Relaxed structures from a DFT study of a free-standing 0.78 nm diameter [110] nanowire of Ag (Fm-3m); 8 atoms per repeat

They can include metastable forms, forms that only their symmetry keeps from distorting, and reference structures, such as a clean host or a free molecule. Many lattices were held, and may come from another functional.

A wire (8 Ag atoms), relaxed in PBEsol:
8
Lattice="2.9027 0 0 0 18.2 0 0 -9.1 15.7617" pbc="T F F"
Ag 1.451 3.389 5.338
Ag 0 5.767 5.301
Ag 1.451 6.636 7.517
Ag 1.451 1.765 7.632
Ag 0 4.175 7.616
Ag 0 7.244 9.787
Ag 0 2.523 9.887
Ag 1.451 4.902 9.97

A wire (8 Ag atoms), relaxed in r2SCAN:
8
Lattice="2.9027 0 0 0 18.2 0 0 -9.1 15.7617" pbc="T F F"
Ag 1.451 3.35 5.303
Ag 0 5.773 5.282
Ag 1.451 6.682 7.514
Ag 1.451 1.72 7.605
Ag 0 4.17 7.612
Ag 0 7.289 9.82
Ag 0 2.503 9.897
Ag 1.451 4.912 10.013
